Relaxed point defects in Ba4ZrO6 (R-3c)

Each is one defect in a periodic cell, named by the atoms that it adds and removes. Nearby atoms may have rearranged, and its site needn't be the most stable one. Unless it was free, the lattice is the bulk crystal's, which may come from another functional.

Cr in place of one Zr atom (Ba24CrO36Zr5, charge -2, atomic moments summing to 2.2 μB), loosely relaxed in r2SCAN:
66
Lattice="5.2062 9.0174 0 10.4124 0 0 0 0 -12.9262" pbc="T T T"
O 9.387 4.604 -12.007
O 12.143 5.824 -12.013
O 9.714 7.603 -12.014
Ba 11.812 2.924 -11.885
Ba 5.21 3.003 -11.862
Ba 7.05 6.342 -11.885
Ba 12.378 8.773 -11.877
O 1.698 0.177 -11.717
O 9.41 1.38 -11.72
O 4.511 7.457 -11.723
Zr 10.414 6.012 -10.773
O 6.257 1.622 -9.869
O 3.482 2.783 -9.868
O 5.878 4.603 -9.868
Ba 15.61 9.013 -9.783
Ba 8.528 3.254 -9.706
Ba 13.736 5.76 -9.705
Ba 8.97 9.015 -9.715
O 11.098 4.409 -9.529
O 8.69 6.222 -9.527
O 11.457 7.401 -9.528
Zr 5.208 3.002 -8.615
O 9.719 1.59 -7.708
O 14.593 7.615 -7.704
O 6.934 8.825 -7.706
Ba 7.092 0.238 -7.556
Ba 6.653 6.013 -7.55
Ba 1.874 2.758 -7.544
Ba 10.413 6.004 -7.539
O 4.525 1.403 -7.39
O 6.931 3.21 -7.388
O 4.157 4.394 -7.394
Zr 0 0 -6.462
O 11.46 4.624 -5.531
O 8.685 5.808 -5.535
O 11.094 7.613 -5.539
Ba 5.202 3.009 -5.387
Ba 8.967 3.001 -5.382
Ba 13.745 6.259 -5.375
Ba 8.529 8.782 -5.371
O 8.684 0.191 -5.221
O 1.026 1.401 -5.218
O 5.903 7.426 -5.221
Zr 10.411 6.017 -4.31
O 4.163 1.614 -3.395
O 6.93 2.791 -3.399
O 4.522 4.604 -3.398
Ba 1.885 3.262 -3.22
Ba 7.085 5.764 -3.213
Ba 11.856 9.014 -3.215
O 9.738 4.413 -3.061
O 12.135 6.234 -3.056
O 9.36 7.396 -3.056
Ba 5.208 9.013 -3.143
Zr 5.206 3.006 -2.151
O 11.105 1.558 -1.206
O 6.21 7.637 -1.206
O 13.918 8.841 -1.204
Ba 10.407 6.008 -1.065
Ba 3.239 0.245 -1.041
Ba 8.57 2.679 -1.039
Ba 3.809 6.093 -1.048
O 5.908 1.411 -0.914
O 3.477 3.193 -0.912
O 6.233 4.411 -0.914
Cr 10.41 0.002 0.001

Cr in place of one Zr atom (Ba24CrO36Zr5, charge +1, atomic moments summing to 0.9 μB), loosely relaxed in r2SCAN:
66
Lattice="5.2062 9.0174 0 10.4124 0 0 0 0 -12.9262" pbc="T T T"
O 9.396 4.556 -11.992
O 12.149 5.839 -12.02
O 9.681 7.592 -12.009
O 9.539 1.23 -11.877
Ba 5.241 3.021 -11.858
Ba 11.853 2.963 -11.872
Ba 12.322 8.752 -11.875
O 1.59 0.149 -11.783
Ba 7.066 6.31 -11.837
O 4.524 7.57 -11.788
Zr 10.416 5.999 -10.772
O 6.321 1.645 -9.887
O 3.489 2.755 -9.897
O 5.865 4.641 -9.873
Ba 10.399 0.008 -9.727
Ba 13.72 5.754 -9.67
Ba 8.978 9.005 -9.685
Ba 8.538 3.293 -9.632
O 11.134 4.432 -9.514
O 8.69 6.172 -9.519
O 11.43 7.421 -9.537
Zr 5.208 3.004 -8.641
O 9.718 1.594 -7.708
O 14.581 7.623 -7.714
O 6.921 8.822 -7.729
Ba 7.1 0.258 -7.552
Ba 1.876 2.757 -7.549
Ba 6.643 6.014 -7.537
Ba 10.424 6.028 -7.524
O 4.541 1.396 -7.418
O 6.927 3.229 -7.393
O 4.154 4.378 -7.403
Zr 0 -0.001 -6.462
O 11.463 4.638 -5.525
O 8.691 5.79 -5.534
O 11.079 7.62 -5.509
Ba 5.194 2.988 -5.403
Ba 8.971 3.001 -5.388
Ba 13.746 6.254 -5.376
Ba 8.52 8.764 -5.373
O 8.696 0.193 -5.196
O 1.035 1.394 -5.21
O 5.903 7.422 -5.216
Zr 10.41 6.012 -4.286
O 4.188 1.596 -3.386
O 6.927 2.843 -3.405
O 4.486 4.584 -3.409
Ba 1.9 3.265 -3.256
Ba 7.082 5.72 -3.293
Ba 6.637 0.011 -3.241
Ba 5.218 9.008 -3.199
O 9.754 4.375 -3.054
O 12.129 6.262 -3.03
O 9.297 7.371 -3.041
Zr 5.202 3.017 -2.15
O 11.095 1.446 -1.14
Ba 8.554 2.709 -1.089
Ba 10.377 5.995 -1.069
Ba 3.763 6.052 -1.054
O 14.029 8.867 -1.144
Ba 3.298 0.262 -1.05
O 6.08 7.787 -1.05
O 5.938 1.424 -0.914
O 3.468 3.177 -0.903
O 6.222 4.461 -0.932
Cr -0.001 -0.001 -0.001

Cr in place of one Zr atom (Ba24CrO36Zr5, charge +2), relaxed in HSE06:
66
Lattice="5.2062 9.0174 0 10.4124 0 0 0 0 -12.9262" pbc="T T T"
O 9.395 4.577 -12.002
O 12.161 5.845 -12.002
O 9.684 7.606 -12.005
O 1.503 0.133 -11.861
O 9.545 1.228 -11.865
Ba 5.208 3.009 -11.858
Ba 7.099 6.276 -11.85
O 4.574 7.65 -11.866
Ba 11.846 3.003 -11.845
Ba 12.294 8.756 -11.847
Zr 10.412 6.01 -10.764
O 6.31 1.649 -9.894
O 3.476 2.731 -9.892
O 5.831 4.642 -9.89
Ba 5.205 9.014 -9.71
Ba 8.526 3.311 -9.619
Ba 13.687 5.719 -9.618
Ba 9.022 9.001 -9.624
O 11.124 4.437 -9.526
O 8.693 6.18 -9.529
O 11.421 7.418 -9.53
Zr 5.206 3.006 -8.641
O 9.732 1.578 -7.729
O 14.589 7.634 -7.725
O 6.913 8.816 -7.728
Ba 7.11 0.272 -7.547
Ba 1.884 2.732 -7.544
Ba 6.621 6.016 -7.542
Ba 10.411 6.016 -7.513
O 4.556 1.404 -7.411
O 6.92 3.242 -7.41
O 4.146 4.367 -7.407
Zr -0.001 0 -6.462
O 11.472 4.649 -5.52
O 8.698 5.775 -5.516
O 11.062 7.612 -5.515
Ba 5.207 3.002 -5.412
Ba 8.994 3.001 -5.383
Ba 13.735 6.284 -5.381
Ba 8.508 8.745 -5.38
O 8.703 0.2 -5.197
O 1.029 1.383 -5.201
O 5.886 7.439 -5.195
Zr 10.411 6.011 -4.285
O 4.198 1.598 -3.395
O 6.925 2.835 -3.396
O 4.494 4.579 -3.398
Ba 6.594 0.016 -3.302
Ba 1.933 3.299 -3.309
Ba 7.091 5.705 -3.305
Ba 10.413 0.004 -3.215
O 9.788 4.373 -3.035
O 12.143 6.286 -3.035
O 9.309 7.366 -3.032
Zr 5.206 3.004 -2.161
Ba 3.322 0.258 -1.076
O 11.047 1.366 -1.06
Ba 8.519 2.744 -1.077
Ba 3.773 6.013 -1.08
Ba 10.413 6.008 -1.067
O 6.075 7.786 -1.063
O 14.116 8.882 -1.064
O 5.936 1.41 -0.919
O 3.458 3.171 -0.922
O 6.225 4.438 -0.924
Cr 10.411 0.001 -0.001

Cr in place of one Zr atom (Ba24CrO36Zr5, charge +1, atomic moments summing to 0.9 μB), loosely relaxed in HSE06:
66
Lattice="5.2062 9.0174 0 10.4124 0 0 0 0 -12.9262" pbc="T T T"
O 9.397 4.56 -11.983
O 12.141 5.832 -12.013
O 9.689 7.585 -12.005
O 9.549 1.213 -11.887
Ba 5.239 3.027 -11.862
Ba 11.851 2.961 -11.877
Ba 12.331 8.738 -11.876
O 1.582 0.153 -11.792
Ba 7.072 6.319 -11.835
O 4.537 7.573 -11.795
Zr 10.417 5.997 -10.766
O 6.324 1.661 -9.888
O 3.501 2.747 -9.896
O 5.852 4.638 -9.87
Ba 13.707 5.736 -9.661
Ba 9.001 9.006 -9.671
Ba 15.613 9.014 -9.733
Ba 8.525 3.322 -9.616
O 11.124 4.431 -9.509
O 8.697 6.183 -9.514
O 11.433 7.411 -9.535
Zr 5.208 3.005 -8.636
O 9.727 1.588 -7.716
O 14.58 7.632 -7.714
O 6.914 8.813 -7.728
Ba 7.11 0.272 -7.552
Ba 1.884 2.737 -7.551
Ba 6.624 6.016 -7.536
Ba 10.424 6.03 -7.521
O 4.553 1.398 -7.416
O 6.921 3.236 -7.389
O 4.15 4.367 -7.398
Zr 0 -0.001 -6.462
O 11.468 4.649 -5.528
O 8.698 5.781 -5.537
O 11.066 7.617 -5.511
Ba 5.195 2.986 -5.405
Ba 8.992 3 -5.39
Ba 13.736 6.277 -5.375
Ba 8.509 8.747 -5.374
O 8.705 0.202 -5.196
O 1.037 1.384 -5.21
O 5.892 7.429 -5.209
Zr 10.411 6.011 -4.29
O 4.185 1.605 -3.39
O 6.921 2.832 -3.41
O 4.495 4.585 -3.415
Ba 6.616 0.01 -3.255
Ba 1.912 3.281 -3.265
Ba 7.094 5.693 -3.309
Ba 0.005 0.002 -3.193
O 9.766 4.378 -3.056
O 12.118 6.27 -3.03
O 9.293 7.356 -3.038
Zr 5.202 3.019 -2.159
O 11.082 1.444 -1.132
Ba 8.547 2.699 -1.09
Ba 10.38 5.99 -1.064
O 14.037 8.864 -1.134
Ba 3.288 0.278 -1.048
Ba 3.767 6.054 -1.048
O 6.07 7.804 -1.039
O 5.931 1.431 -0.92
O 3.477 3.183 -0.911
O 6.221 4.457 -0.942
Cr 0 -0.001 0

Cr in place of one Zr atom (Ba24CrO36Zr5, atomic moments summing to 1.8 μB), relaxed in HSE06:
66
Lattice="5.2062 9.0174 0 10.4124 0 0 0 0 -12.9262" pbc="T T T"
O 9.399 4.584 -11.986
O 12.151 5.828 -11.996
O 9.716 7.582 -12.012
Ba 11.817 2.924 -11.868
Ba 5.207 3.036 -11.862
Ba 7.071 6.352 -11.867
Ba 12.364 8.758 -11.897
O 9.48 1.282 -11.82
O 4.544 7.565 -11.81
O 1.675 0.168 -11.719
Zr 10.424 6.007 -10.769
O 6.295 1.664 -9.89
O 3.492 2.771 -9.876
O 5.847 4.639 -9.867
Ba 15.612 9.013 -9.761
Ba 8.531 3.298 -9.667
Ba 13.704 5.734 -9.667
Ba 8.983 9.013 -9.705
O 11.112 4.43 -9.5
O 8.7 6.201 -9.518
O 11.447 7.405 -9.519
Zr 5.208 3.007 -8.633
O 9.729 1.589 -7.717
O 14.577 7.626 -7.706
O 6.92 8.81 -7.716
Ba 7.11 0.267 -7.558
Ba 1.879 2.736 -7.549
Ba 6.627 6.022 -7.543
Ba 10.408 6.028 -7.524
O 4.55 1.404 -7.405
O 6.929 3.236 -7.396
O 4.155 4.375 -7.386
Zr 0 -0.001 -6.463
O 11.463 4.641 -5.542
O 8.69 5.781 -5.532
O 11.069 7.612 -5.522
Ba 5.21 2.989 -5.401
Ba 8.989 2.995 -5.382
Ba 13.741 6.278 -5.376
Ba 8.509 8.752 -5.368
O 8.698 0.206 -5.21
O 1.041 1.391 -5.22
O 5.89 7.428 -5.209
Zr 10.411 6.009 -4.294
O 4.171 1.611 -3.405
O 6.918 2.814 -3.406
O 4.506 4.587 -3.423
Ba 1.916 3.283 -3.26
Ba 7.088 5.716 -3.259
Ba 0.006 0.004 -3.165
Ba 6.633 0.004 -3.22
O 9.773 4.377 -3.059
O 12.126 6.246 -3.051
O 9.323 7.352 -3.038
Zr 5.194 3.008 -2.155
O 13.944 8.849 -1.205
O 11.075 1.452 -1.116
Ba 8.549 2.666 -1.059
Ba 10.411 5.98 -1.063
Ba 3.799 6.091 -1.056
O 6.138 7.734 -1.106
Ba 3.256 0.256 -1.028
O 5.903 1.435 -0.91
O 3.467 3.188 -0.927
O 6.219 4.432 -0.937
Cr 0 0 0

Cr in place of one Zr atom (Ba24CrO36Zr5, charge -1, atomic moments summing to 2.7 μB), relaxed in HSE06:
66
Lattice="5.2062 9.0174 0 10.4124 0 0 0 0 -12.9262" pbc="T T T"
O 9.387 4.615 -12.003
O 12.129 5.819 -12.004
O 9.719 7.591 -12.008
Ba 11.792 2.912 -11.889
Ba 5.204 3.013 -11.856
Ba 7.045 6.363 -11.89
Ba 12.398 8.757 -11.888
O 1.698 0.183 -11.715
O 9.407 1.371 -11.716
O 4.519 7.458 -11.721
Zr 10.412 6.011 -10.776
O 6.264 1.642 -9.868
O 3.49 2.775 -9.863
O 5.859 4.608 -9.861
Ba 5.206 9.011 -9.785
Ba 8.535 3.265 -9.713
Ba 13.722 5.752 -9.712
Ba 8.979 9.014 -9.714
O 11.092 4.424 -9.508
O 8.694 6.218 -9.515
O 11.451 7.399 -9.515
Zr 5.206 3.005 -8.623
O 9.729 1.59 -7.71
O 14.579 7.626 -7.703
O 6.926 8.81 -7.706
Ba 7.108 0.259 -7.555
Ba 1.874 2.739 -7.554
Ba 6.634 6.02 -7.553
Ba 10.408 6.02 -7.537
O 4.54 1.406 -7.385
O 6.927 3.224 -7.383
O 4.159 4.38 -7.377
Zr 0 -0.001 -6.462
O 11.459 4.635 -5.55
O 8.691 5.793 -5.544
O 11.08 7.61 -5.542
Ba 5.21 2.997 -5.388
Ba 8.981 2.997 -5.372
Ba 13.746 6.274 -5.371
Ba 8.511 8.76 -5.371
O 8.692 0.205 -5.219
O 1.039 1.391 -5.221
O 5.889 7.427 -5.214
Zr 10.412 6.011 -4.304
O 4.167 1.617 -3.409
O 6.924 2.797 -3.409
O 4.527 4.593 -3.416
Ba 6.638 0.002 -3.211
Ba 1.898 3.267 -3.215
Ba 7.085 5.748 -3.213
Ba 10.412 0.006 -3.14
O 9.76 4.408 -3.065
O 12.128 6.242 -3.064
O 9.354 7.374 -3.059
Zr 5.207 3.005 -2.148
O 11.101 1.559 -1.206
O 6.211 7.644 -1.212
O 13.921 8.835 -1.212
Ba 10.414 6.003 -1.069
Ba 3.222 0.255 -1.037
Ba 8.575 2.656 -1.036
Ba 3.824 6.104 -1.036
O 5.901 1.425 -0.915
O 3.489 3.195 -0.92
O 6.231 4.401 -0.921
Cr 0 -0.001 0

V in place of one Zr atom (Ba24O36VZr5, charge -1, atomic moments summing to 1.8 μB), loosely relaxed in r2SCAN:
66
Lattice="5.2062 9.0174 0 10.4124 0 0 0 0 -12.9262" pbc="T T T"
V 10.41 0.001 -12.924
O 9.385 4.595 -12.001
O 12.144 5.813 -12.013
O 9.723 7.591 -12.016
Ba 11.825 2.917 -11.881
Ba 5.214 3.02 -11.858
Ba 7.05 6.354 -11.886
Ba 12.356 8.769 -11.891
O 1.75 0.19 -11.675
O 9.403 1.359 -11.739
O 4.506 7.447 -11.718
Zr 10.417 6.002 -10.785
O 6.267 1.63 -9.869
O 3.485 2.793 -9.864
O 5.879 4.617 -9.857
Ba 10.41 0 -9.792
Ba 3.766 0.002 -9.722
Ba 8.536 3.249 -9.708
Ba 13.732 5.765 -9.704
O 11.101 4.413 -9.515
O 8.692 6.208 -9.524
O 11.456 7.401 -9.525
Zr 5.207 3.007 -8.626
O 9.724 1.593 -7.715
O 14.585 7.616 -7.708
O 6.934 8.818 -7.71
Ba 7.105 0.243 -7.558
Ba 1.867 2.758 -7.549
Ba 6.654 6.021 -7.548
Ba 10.411 6.016 -7.541
O 4.53 1.407 -7.384
O 6.934 3.215 -7.38
O 4.167 4.393 -7.376
Zr 0 0 -6.464
O 11.452 4.626 -5.547
O 8.682 5.801 -5.541
O 11.088 7.609 -5.542
Ba 5.203 2.997 -5.385
Ba 8.972 2.995 -5.383
Ba 13.75 6.264 -5.371
Ba 8.515 8.773 -5.369
O 8.685 0.201 -5.218
O 1.035 1.397 -5.217
O 5.896 7.423 -5.215
Zr 10.411 6.011 -4.297
O 4.163 1.614 -3.401
O 6.927 2.807 -3.405
O 4.517 4.6 -3.414
Ba 1.885 3.251 -3.22
Ba 7.074 5.773 -3.212
Ba 11.857 9.011 -3.206
O 9.736 4.4 -3.068
O 12.132 6.222 -3.059
O 9.351 7.387 -3.054
Ba 5.204 9.01 -3.133
Zr 5.203 3.014 -2.142
O 11.11 1.567 -1.207
O 6.218 7.657 -1.186
O 13.869 8.827 -1.245
Ba 10.404 5.993 -1.069
Ba 3.8 6.1 -1.052
Ba 3.26 0.254 -1.029
Ba 8.568 2.663 -1.039
O 5.897 1.424 -0.913
O 3.477 3.205 -0.915
O 6.236 4.419 -0.924

V in place of one Zr atom (Ba24O36VZr5, charge -3, atomic moments summing to 2.1 μB), loosely relaxed in r2SCAN:
66
Lattice="5.2062 9.0174 0 10.4124 0 0 0 0 -12.9262" pbc="T T T"
O 9.367 4.625 -12.018
O 12.128 5.802 -12.031
O 9.737 7.608 -12.028
Ba 11.802 2.914 -11.894
Ba 7.038 6.355 -11.89
Ba 12.399 8.764 -11.881
Ba 5.213 3.013 -11.847
O 1.812 0.216 -11.63
O 9.32 1.456 -11.627
O 4.491 7.333 -11.633
Zr 10.414 6.012 -10.784
O 6.231 1.607 -9.853
O 3.482 2.808 -9.856
O 5.896 4.59 -9.843
Ba 5.199 9.002 -9.804
Ba 3.763 0.001 -9.713
Ba 8.518 3.26 -9.704
Ba 3.326 5.756 -9.718
O 11.087 4.401 -9.539
O 8.69 6.241 -9.537
O 11.476 7.393 -9.541
Zr 5.204 2.998 -8.6
O 9.716 1.586 -7.707
O 14.588 7.609 -7.698
O 6.934 8.825 -7.702
Ba 7.099 0.226 -7.559
Ba 1.866 2.748 -7.555
Ba 10.41 6.017 -7.554
Ba 6.657 6.021 -7.547
O 4.52 1.402 -7.372
O 6.926 3.196 -7.369
O 4.158 4.396 -7.374
Zr 5.206 9.016 -6.463
O 11.461 4.622 -5.552
O 8.691 5.822 -5.555
O 11.1 7.615 -5.554
Ba 5.206 3.002 -5.371
Ba 8.963 2.997 -5.378
Ba 13.755 6.268 -5.365
Ba 8.522 8.79 -5.371
O 8.684 0.193 -5.226
O 1.03 1.406 -5.225
O 5.904 7.431 -5.218
Zr 10.414 6.02 -4.326
O 4.142 1.621 -3.383
O 6.929 2.772 -3.39
O 4.532 4.614 -3.386
Ba 12.294 3.264 -3.208
Ba 7.098 5.751 -3.221
Ba 11.858 9.013 -3.213
Ba 10.411 0.01 -3.121
O 9.722 4.427 -3.083
O 12.135 6.209 -3.069
O 9.386 7.409 -3.072
Zr 5.205 3.005 -2.143
O 11.127 1.683 -1.295
O 6.3 7.561 -1.3
O 13.804 8.801 -1.292
Ba 10.405 6 -1.077
Ba 3.22 0.255 -1.038
Ba 8.581 2.663 -1.036
Ba 3.818 6.103 -1.036
O 5.883 1.407 -0.899
O 3.492 3.215 -0.895
O 6.251 4.39 -0.906
V 0 0 0

V in place of one Zr atom (Ba24O36VZr5, charge -2, atomic moments summing to 2.6 μB), loosely relaxed in r2SCAN:
66
Lattice="5.2062 9.0174 0 10.4124 0 0 0 0 -12.9262" pbc="T T T"
O 9.375 4.626 -12.013
O 12.123 5.802 -12.016
O 9.734 7.599 -12.019
Ba 11.807 2.912 -11.899
Ba 7.034 6.356 -11.888
Ba 12.4 8.761 -11.884
Ba 5.203 3.014 -11.846
O 1.816 0.217 -11.627
O 9.319 1.461 -11.625
O 4.487 7.334 -11.63
Zr 10.412 6.011 -10.79
O 6.232 1.619 -9.843
O 3.487 2.81 -9.837
O 5.891 4.59 -9.836
Ba 5.204 9.002 -9.806
Ba 3.767 0.001 -9.719
Ba 8.524 3.26 -9.719
Ba 3.326 5.761 -9.725
O 11.086 4.41 -9.516
O 8.689 6.229 -9.52
O 11.465 7.396 -9.518
Zr 5.207 3.005 -8.6
O 9.723 1.597 -7.707
O 14.575 7.615 -7.698
O 6.935 8.812 -7.702
Ba 7.109 0.25 -7.558
Ba 1.865 2.736 -7.557
Ba 6.647 6.03 -7.563
Ba 10.403 6.021 -7.55
O 4.52 1.406 -7.354
O 6.937 3.213 -7.351
O 4.165 4.398 -7.348
Zr 0.001 0 -6.463
O 11.454 4.62 -5.577
O 8.678 5.804 -5.572
O 11.098 7.612 -5.573
Ba 5.21 2.992 -5.374
Ba 8.978 2.987 -5.368
Ba 13.751 6.281 -5.363
Ba 8.512 8.768 -5.37
O 8.685 0.205 -5.226
O 1.044 1.398 -5.224
O 5.896 7.418 -5.22
Zr 10.411 6.013 -4.327
O 4.153 1.618 -3.405
O 6.931 2.787 -3.408
O 4.535 4.605 -3.411
Ba 1.882 3.261 -3.203
Ba 7.091 5.757 -3.202
Ba 11.853 9.016 -3.211
Ba 10.408 0.007 -3.118
O 9.726 4.428 -3.091
O 12.128 6.208 -3.086
O 9.386 7.398 -3.082
Zr 5.208 3.004 -2.137
O 11.131 1.682 -1.298
O 6.3 7.557 -1.3
O 13.8 8.801 -1.296
Ba 10.413 5.999 -1.078
Ba 3.218 0.256 -1.035
Ba 8.586 2.662 -1.038
Ba 3.814 6.106 -1.033
O 5.886 1.417 -0.908
O 3.497 3.214 -0.911
O 6.244 4.388 -0.911
V -0.001 0 0

V in place of one Zr atom (Ba24O36VZr5, atomic moments summing to 0.9 μB), loosely relaxed in r2SCAN:
66
Lattice="5.2062 9.0174 0 10.4124 0 0 0 0 -12.9262" pbc="T T T"
V -0.001 0 -12.925
O 9.388 4.585 -12
O 12.145 5.826 -12.013
O 9.704 7.595 -12.011
Ba 11.835 2.946 -11.876
Ba 5.219 3.012 -11.857
Ba 7.065 6.316 -11.862
Ba 12.344 8.764 -11.881
O 9.465 1.304 -11.819
O 4.527 7.501 -11.765
O 1.659 0.173 -11.749
Zr 10.417 6.005 -10.774
O 6.289 1.635 -9.877
O 3.485 2.774 -9.877
O 5.872 4.624 -9.869
Ba 10.403 0.002 -9.761
Ba 8.542 3.267 -9.676
Ba 13.727 5.763 -9.688
Ba 8.967 9.013 -9.706
O 11.115 4.422 -9.513
O 8.691 6.193 -9.517
O 11.441 7.411 -9.523
Zr 5.208 3.004 -8.633
O 9.721 1.594 -7.714
O 14.584 7.618 -7.711
O 6.928 8.818 -7.721
Ba 7.108 0.249 -7.555
Ba 1.868 2.752 -7.549
Ba 6.645 6.02 -7.543
Ba 10.415 6.016 -7.528
O 4.536 1.399 -7.4
O 6.934 3.222 -7.391
O 4.159 4.387 -7.392
Zr 0 0 -6.463
O 11.459 4.631 -5.532
O 8.684 5.794 -5.532
O 11.081 7.617 -5.525
Ba 5.202 2.998 -5.399
Ba 8.977 2.995 -5.385
Ba 13.748 6.267 -5.373
Ba 8.509 8.768 -5.371
O 8.69 0.198 -5.207
O 1.036 1.398 -5.214
O 5.898 7.422 -5.214
Zr 10.41 6.012 -4.291
O 4.179 1.605 -3.402
O 6.928 2.824 -3.41
O 4.505 4.593 -3.414
Ba 6.656 0.003 -3.222
Ba 1.891 3.254 -3.237
Ba 7.074 5.754 -3.246
Ba 5.213 9.011 -3.165
O 9.745 4.392 -3.056
O 12.133 6.242 -3.046
O 9.33 7.383 -3.047
Zr 5.202 3.011 -2.151
O 11.091 1.514 -1.16
O 13.959 8.842 -1.174
Ba 8.554 2.7 -1.064
Ba 10.399 6.002 -1.069
Ba 3.787 6.069 -1.053
O 6.154 7.712 -1.106
Ba 3.273 0.256 -1.041
O 5.915 1.42 -0.916
O 3.474 3.191 -0.913
O 6.232 4.43 -0.925

V in place of one Zr atom (Ba64O96VZr15, charge +1), relaxed in r2SCAN:
176
Lattice="-10.4124 6.0116 8.6175 -10.4124 -6.0116 -8.6175 0 -12.0232 8.6175" pbc="T T T"
Ba -10.412 -6.012 -5.413
Zr -5.206 -3.006 -4.308
O -11.446 -7.411 -3.425
O -8.684 -6.209 -3.425
O -11.105 -4.418 -3.425
Ba -8.962 -9.018 -3.229
Ba -13.74 -5.766 -3.229
Ba -8.534 -3.253 -3.229
O -11.465 -10.645 -3.061
O -5.873 -4.609 -3.061
O -13.896 -2.784 -3.061
Zr -10.412 -6.012 -2.17
O -6.93 -9.219 -1.243
O -14.93 -7.424 -1.243
O -9.375 -1.394 -1.243
Ba -10.412 -12.033 -1.074
Ba -12.294 -8.772 -1.075
Ba -7.082 -6.262 -1.075
Ba -15.625 -3.002 -1.074
Ba -11.86 -3.003 -1.075
Ba -5.197 -3.002 -1.074
O -9.724 -7.604 -0.926
O -12.135 -5.812 -0.926
O -9.378 -4.621 -0.926
Zr -5.206 -9.018 0.001
Zr -10.412 -0.001 0.001
V 0 0.001 0.001
O -11.441 -13.467 0.917
O -8.689 -12.248 0.912
O -11.115 -10.451 0.914
O -16.672 -4.387 0.911
O -6.216 -4.401 0.915
O -13.904 -3.185 0.914
O -3.441 -3.176 0.917
O -16.352 -1.395 0.916
O -5.873 -1.402 0.912
O -11.32 -16.75 1.115
Ba -8.992 -15.059 1.071
Ba -13.742 -11.782 1.075
Ba -8.536 -9.269 1.075
Ba -14.171 -6.008 1.075
Ba -10.412 -6.013 1.073
Ba -3.75 -6.011 1.076
Ba -8.529 -2.759 1.075
Ba -18.957 -2.717 1.07
O -0.657 -1.432 1.117
Ba -3.287 -0.259 1.072
Ba -13.743 -0.244 1.075
O -19.253 0.145 1.118
O -5.901 -10.611 1.247
O -13.886 -8.814 1.24
O -16.649 -7.619 1.247
O -6.248 -7.62 1.24
O -11.101 -1.603 1.24
O -8.685 0.193 1.247
Zr -10.411 -12.036 2.157
Zr -15.629 -3.002 2.156
Zr -5.195 -2.999 2.157
O -6.939 -15.274 3.061
O -14.939 -13.432 3.074
O -9.374 -7.408 3.065
O -12.139 -6.214 3.065
O -1.722 -6.224 3.074
O -20.17 -4.389 3.061
O -9.722 -4.416 3.065
O -14.573 1.619 3.074
O -4.126 1.626 3.061
Ba -7.093 -12.278 3.223
Ba -15.608 -9.018 3.231
Ba -11.852 -9.02 3.23
Ba -5.21 -9.008 3.231
Ba -17.498 -5.753 3.222
Ba -7.087 -5.756 3.231
Ba -12.296 -3.261 3.231
Ba -10.417 -0.009 3.231
Ba -6.644 -0.005 3.222
Ba -12.299 -14.744 3.285
Ba -1.906 -3.28 3.284
Ba -17.031 -0.012 3.282
O -9.721 -13.631 3.402
O -12.14 -11.848 3.402
O -9.377 -10.636 3.388
O -14.934 -4.597 3.389
O -4.494 -4.591 3.402
O -17.355 -2.801 3.402
O -6.925 -2.803 3.389
O -14.601 -1.598 3.401
O -4.159 -1.604 3.402
Zr -10.412 -6.012 4.31
Zr 0.001 -6.012 4.31
Zr -5.206 3.005 4.31
O -16.665 -10.42 5.217
O -6.222 -10.426 5.218
O -13.898 -9.221 5.231
O -3.468 -9.223 5.218
O -16.33 -7.433 5.218
O -5.89 -7.427 5.231
O -11.447 -1.388 5.231
O -8.683 -0.177 5.218
O -11.102 1.606 5.218
Ba -3.793 -12.013 5.336
Ba -18.917 -8.744 5.336
Ba -8.525 2.722 5.338
Ba -14.18 -12.02 5.399
Ba -10.406 -12.016 5.389
Ba -8.527 -8.764 5.389
Ba -13.737 -6.268 5.389
Ba -3.326 -6.27 5.398
Ba -15.613 -3.016 5.389
Ba -8.971 -3.005 5.39
Ba -5.215 -3.006 5.389
Ba -13.73 0.254 5.397
O -6.25 -13.643 5.546
O -19.101 -5.801 5.546
O -5.884 1.406 5.546
O -16.696 -13.651 5.559
O -11.101 -7.609 5.556
O -0.654 -7.637 5.56
O -8.684 -5.811 5.556
O -11.449 -4.617 5.556
O -13.884 3.251 5.559
Zr -15.628 -9.026 6.463
Zr -5.194 -9.023 6.463
Zr -10.413 0.011 6.463
O -12.139 -12.218 7.373
O -9.722 -10.422 7.38
O -14.575 -4.404 7.38
O -4.174 -4.405 7.373
O -6.937 -3.211 7.38
O -14.922 -1.414 7.373
O -1.566 -12.169 7.504
Ba -17.537 -11.767 7.549
Ba -7.08 -11.782 7.545
O -20.165 -10.592 7.503
Ba -12.295 -9.266 7.545
Ba -1.867 -9.304 7.548
Ba -17.073 -6.013 7.544
Ba -10.412 -6.012 7.547
Ba -6.652 -6.016 7.545
Ba -12.287 -2.755 7.545
Ba -7.082 -0.243 7.545
Ba -11.83 3.036 7.548
O -9.5 4.725 7.502
O -14.949 -10.622 7.708
O -4.47 -10.63 7.703
O -17.382 -8.849 7.703
O -6.919 -8.84 7.706
O -14.608 -7.622 7.705
O -4.15 -7.637 7.708
O -9.709 -1.574 7.706
O -12.134 0.223 7.709
O -9.382 1.441 7.703
Zr -5.206 -3.007 8.619
O -11.446 -7.404 9.546
O -8.689 -6.213 9.546
O -11.099 -4.42 9.546
Ba -15.625 -9.023 9.693
Ba -8.963 -9.022 9.696
Ba -5.197 -9.023 9.694
Ba -13.742 -5.762 9.695
Ba -8.53 -3.253 9.695
Ba -10.41 0.007 9.694
O -11.448 -10.631 9.864
O -5.893 -4.6 9.863
O -13.894 -2.805 9.863
Zr -10.411 -6.012 10.79
O -6.926 -9.242 11.682
O -14.95 -7.416 11.681
O -9.358 -1.38 11.682
Ba -12.288 -8.771 11.85
Ba -7.083 -6.259 11.849
Ba -11.861 -3.006 11.849
O -9.717 -7.607 12.046
O -12.139 -5.816 12.045
O -9.377 -4.614 12.045
Ba -10.41 -6.012 14.033
